Relaxed structures: Pbcm PbO(100) on P63/mmc InSe(0001)

4 cells of PbO(100) on 7 of InSe(0001), with [012] along [5-4-10]; the film is strained by −2.4% and −3.2% in the plane and +1.6% along its normal. The learned potential PET-MAD placed the film on the substrate, for up to three pairs of terminations. DFT then relaxed up to 6 Å on each side of the interface, with the rest of the substrate held and the rest of the film rigid, and the same atoms of each slab alone.

The interface (42 In, 64 O, 64 Pb and 42 Se atoms), relaxed in r2SCAN+rVV10:
212
Lattice="-2.0128 10.4589 0 -8.0513 -6.9726 0 0 0 60.48" pbc="T T F"
Se -8.045 -4.643 7.039
Se -6.032 -1.156 7.039
Se -2.006 -1.156 7.039
Se -8.045 2.33 7.039
Se -4.019 2.33 7.039
Se -6.032 5.816 7.039
Se -2.006 5.816 7.039
In -8.045 -2.317 8.308
In -4.02 -2.317 8.308
In -6.033 1.17 8.308
In -2.007 1.17 8.308
In -8.045 4.656 8.308
In -4.02 4.656 8.308
In -2.007 8.142 8.308
In -8.051 -2.324 11.106
In -4.026 -2.324 11.106
In -6.038 1.162 11.106
In -2.013 1.162 11.106
In -8.051 4.648 11.106
In -4.026 4.648 11.106
In -2.013 8.135 11.106
Se -8.051 -4.648 12.373
Se -6.038 -1.162 12.373
Se -2.013 -1.162 12.373
Se -8.051 2.324 12.373
Se -4.026 2.324 12.373
Se -6.038 5.811 12.373
Se -2.013 5.811 12.373
Se -8.051 -2.324 15.502
Se -4.026 -2.324 15.502
Se -6.038 1.162 15.502
Se -2.013 1.162 15.502
Se -8.051 4.648 15.502
Se -4.026 4.648 15.502
Se -2.013 8.135 15.502
In -8.051 -4.648 16.77
In -6.038 -1.162 16.77
In -2.013 -1.162 16.77
In -8.051 2.324 16.77
In -4.026 2.324 16.77
In -6.038 5.811 16.77
In -2.013 5.811 16.77
In -8.051 -4.648 19.561
In -6.038 -1.162 19.561
In -2.013 -1.162 19.561
In -8.051 2.324 19.561
In -4.026 2.324 19.561
In -6.038 5.811 19.561
In -2.013 5.811 19.561
Se -8.051 -2.324 20.829
Se -4.026 -2.324 20.829
Se -6.038 1.162 20.829
Se -2.013 1.162 20.829
Se -8.051 4.648 20.829
Se -4.026 4.648 20.829
Se -2.013 8.135 20.829
Se -8.051 -4.648 23.958
Se -6.038 -1.162 23.958
Se -2.013 -1.162 23.958
Se -8.051 2.324 23.958
Se -4.026 2.324 23.958
Se -6.038 5.811 23.958
Se -2.013 5.811 23.958
In -8.049 -2.324 25.219
In -4.024 -2.322 25.223
In -6.038 1.163 25.231
In -2.015 1.162 25.224
In -8.052 4.647 25.23
In -4.027 4.648 25.224
In -2.011 8.137 25.219
In -8.041 -2.334 28.002
In -4.006 -2.323 28.013
In -6.036 1.161 28.03
In -2.02 1.156 28.014
In -8.061 4.634 28.028
In -4.024 4.636 28.012
In -2.001 8.139 28.002
Se -8.065 -4.648 29.283
Se -6.027 -1.175 29.285
Se -1.993 -1.166 29.291
Se -8.051 2.313 29.31
Se -4.024 2.325 29.307
Se -6.038 5.811 29.28
Se -2.002 5.811 29.254
Pb -7.472 -6.407 32.608
Pb -6.941 -2.885 32.594
Pb -3.453 -2.915 32.597
Pb -6.471 0.582 32.607
Pb -2.921 0.591 32.609
Pb -2.442 4.04 32.596
Pb -5.934 4.071 32.601
Pb -1.915 7.583 32.602
O -5.098 -4.35 33.19
O -5.297 -1.456 33.202
O -8.123 -0.856 33.182
O -1.078 -0.854 33.209
O -8.312 2.026 33.22
O -1.263 2.019 33.198
O -4.092 2.623 33.215
O -4.284 5.51 33.179
O -7.107 -6.081 34.782
O -7.305 -3.203 34.77
O -3.087 -2.603 34.774
O -3.282 0.277 34.786
O -6.106 0.887 34.787
O -6.298 3.769 34.783
O -2.075 4.375 34.767
O -2.278 7.25 34.773
Pb -5.457 -4.654 35.375
Pb -8.482 -1.169 35.368
Pb -1.443 -1.179 35.387
Pb -4.933 -1.147 35.383
Pb -7.945 2.348 35.395
Pb -4.456 2.309 35.392
Pb -0.897 2.344 35.379
Pb -3.923 5.82 35.367
Pb -7.456 -6.376 38.617
Pb -6.914 -2.873 38.612
Pb -3.431 -2.89 38.617
Pb -6.45 0.596 38.617
Pb -2.888 0.614 38.612
Pb -5.907 4.1 38.612
Pb -2.424 4.083 38.617
Pb -1.881 7.586 38.612
O -5.071 -4.329 39.216
O -5.274 -1.441 39.216
O -8.091 -0.842 39.216
O -1.046 -0.842 39.216
O -8.293 2.045 39.216
O -1.248 2.045 39.216
O -4.065 2.644 39.216
O -4.267 5.532 39.216
O -7.086 -6.069 40.806
O -7.282 -3.188 40.803
O -3.06 -2.583 40.806
O -3.256 0.298 40.803
O -6.08 0.903 40.806
O -6.276 3.784 40.803
O -2.054 4.39 40.806
O -2.25 7.271 40.803
Pb -5.436 -4.639 41.405
Pb -8.456 -1.153 41.405
Pb -1.411 -1.153 41.405
Pb -4.901 -1.129 41.406
Pb -4.43 2.333 41.405
Pb -7.92 2.357 41.406
Pb -0.875 2.357 41.406
Pb -3.895 5.844 41.406
Pb -7.456 -6.376 44.627
Pb -6.914 -2.873 44.623
Pb -3.431 -2.89 44.627
Pb -6.45 0.596 44.627
Pb -2.888 0.614 44.623
Pb -5.907 4.1 44.623
Pb -2.424 4.083 44.627
Pb -1.881 7.586 44.623
O -5.071 -4.329 45.226
O -5.274 -1.441 45.226
O -8.091 -0.842 45.226
O -1.046 -0.842 45.226
O -8.293 2.045 45.226
O -1.248 2.045 45.226
O -4.065 2.644 45.226
O -4.267 5.532 45.226
O -7.086 -6.069 46.816
O -7.282 -3.188 46.813
O -3.06 -2.583 46.816
O -3.256 0.298 46.813
O -6.08 0.903 46.816
O -6.276 3.784 46.813
O -2.054 4.39 46.816
O -2.25 7.271 46.813
Pb -5.436 -4.639 47.415
Pb -8.456 -1.153 47.415
Pb -1.411 -1.153 47.415
Pb -4.901 -1.129 47.416
Pb -4.43 2.333 47.415
Pb -7.92 2.357 47.416
Pb -0.875 2.357 47.416
Pb -3.895 5.844 47.416
Pb -7.461 -6.382 50.653
Pb -6.931 -2.873 50.65
Pb -3.435 -2.896 50.653
Pb -6.455 0.59 50.653
Pb -2.905 0.613 50.65
Pb -5.925 4.1 50.65
Pb -2.429 4.077 50.653
Pb -1.899 7.586 50.65
O -5.082 -4.324 51.247
O -5.285 -1.449 51.245
O -8.102 -0.838 51.247
O -1.057 -0.838 51.247
O -8.305 2.037 51.245
O -1.26 2.037 51.245
O -4.076 2.648 51.247
O -4.279 5.523 51.245
O -7.1 -6.073 52.836
O -7.294 -3.188 52.833
O -3.074 -2.586 52.836
O -3.268 0.298 52.833
O -6.094 0.9 52.836
O -6.287 3.785 52.833
O -2.068 4.386 52.836
O -2.262 7.271 52.833
Pb -5.446 -4.642 53.429
Pb -8.465 -1.156 53.429
Pb -1.42 -1.156 53.429
Pb -4.917 -1.133 53.429
Pb -4.439 2.33 53.429
Pb -7.936 2.353 53.429
Pb -0.892 2.353 53.429
Pb -3.911 5.84 53.429

The strained slab of Pbcm PbO(100) alone (64 O and 64 Pb atoms), relaxed in r2SCAN+rVV10:
128
Lattice="-2.0128 10.4589 0 -8.0513 -6.9726 0 0 0 34.56" pbc="T T F"
Pb -7.409 -6.348 6.864
Pb -3.383 -2.862 6.865
Pb -6.869 -2.83 6.864
Pb -6.402 0.624 6.864
Pb -2.843 0.656 6.864
Pb -5.862 4.142 6.864
Pb -2.376 4.11 6.864
Pb -1.837 7.628 6.864
O -5.03 -4.289 7.471
O -5.221 -1.404 7.472
O -8.05 -0.803 7.471
O -1.005 -0.802 7.471
O -8.24 2.083 7.471
O -1.196 2.082 7.472
O -4.024 2.684 7.471
O -4.215 5.569 7.472
O -7.041 -6.03 9.034
O -7.236 -3.149 9.034
O -3.015 -2.544 9.034
O -3.211 0.337 9.034
O -6.034 0.942 9.034
O -6.23 3.823 9.034
O -2.009 4.428 9.034
O -2.204 7.309 9.034
Pb -5.394 -4.605 9.643
Pb -8.414 -1.119 9.644
Pb -4.856 -1.088 9.644
Pb -1.369 -1.119 9.643
Pb -7.875 2.398 9.644
Pb -4.388 2.368 9.643
Pb -0.83 2.398 9.644
Pb -3.85 5.884 9.644
Pb -7.398 -6.339 12.881
Pb -3.372 -2.852 12.881
Pb -6.855 -2.835 12.877
Pb -6.392 0.634 12.881
Pb -2.829 0.651 12.877
Pb -5.849 4.138 12.877
Pb -2.366 4.12 12.881
Pb -1.823 7.624 12.877
O -5.013 -4.291 13.48
O -5.215 -1.403 13.48
O -8.032 -0.805 13.48
O -0.987 -0.805 13.48
O -8.235 2.083 13.48
O -1.19 2.083 13.48
O -4.006 2.682 13.48
O -4.209 5.569 13.48
O -7.028 -6.032 15.07
O -7.224 -3.151 15.067
O -3.002 -2.545 15.07
O -3.198 0.336 15.067
O -6.021 0.941 15.07
O -6.217 3.822 15.067
O -1.996 4.427 15.07
O -2.192 7.308 15.067
Pb -5.378 -4.602 15.669
Pb -8.397 -1.115 15.669
Pb -4.843 -1.091 15.67
Pb -1.352 -1.115 15.669
Pb -7.862 2.395 15.67
Pb -4.372 2.371 15.669
Pb -0.817 2.395 15.67
Pb -3.836 5.881 15.67
Pb -7.398 -6.339 18.891
Pb -3.372 -2.852 18.891
Pb -6.855 -2.835 18.887
Pb -6.392 0.634 18.891
Pb -2.829 0.651 18.887
Pb -5.849 4.138 18.887
Pb -2.366 4.12 18.891
Pb -1.823 7.624 18.887
O -5.013 -4.291 19.491
O -5.215 -1.403 19.491
O -8.032 -0.805 19.491
O -0.987 -0.805 19.491
O -8.235 2.083 19.491
O -1.19 2.083 19.491
O -4.006 2.682 19.491
O -4.209 5.569 19.491
O -7.028 -6.032 21.08
O -7.224 -3.151 21.077
O -3.002 -2.545 21.08
O -3.198 0.336 21.077
O -6.021 0.941 21.08
O -6.217 3.822 21.077
O -1.996 4.427 21.08
O -2.192 7.308 21.077
Pb -5.378 -4.602 21.68
Pb -8.397 -1.115 21.68
Pb -4.843 -1.091 21.68
Pb -1.352 -1.115 21.68
Pb -7.862 2.395 21.68
Pb -4.372 2.371 21.68
Pb -0.817 2.395 21.68
Pb -3.836 5.881 21.68
Pb -7.403 -6.345 24.917
Pb -3.377 -2.858 24.917
Pb -6.873 -2.835 24.915
Pb -6.396 0.628 24.917
Pb -2.847 0.651 24.915
Pb -5.866 4.137 24.915
Pb -2.371 4.114 24.917
Pb -1.841 7.623 24.915
O -5.024 -4.287 25.511
O -5.227 -1.412 25.509
O -8.043 -0.801 25.511
O -0.999 -0.8 25.511
O -8.246 2.074 25.509
O -1.202 2.074 25.509
O -4.018 2.686 25.511
O -4.221 5.561 25.509
O -7.042 -6.035 27.1
O -7.235 -3.15 27.097
O -3.016 -2.549 27.1
O -3.21 0.336 27.097
O -6.035 0.937 27.1
O -6.229 3.822 27.097
O -2.01 4.424 27.1
O -2.203 7.309 27.097
Pb -5.388 -4.605 27.693
Pb -8.407 -1.119 27.693
Pb -4.859 -1.095 27.693
Pb -1.362 -1.119 27.693
Pb -7.878 2.391 27.693
Pb -4.381 2.368 27.693
Pb -0.833 2.391 27.693
Pb -3.853 5.877 27.693
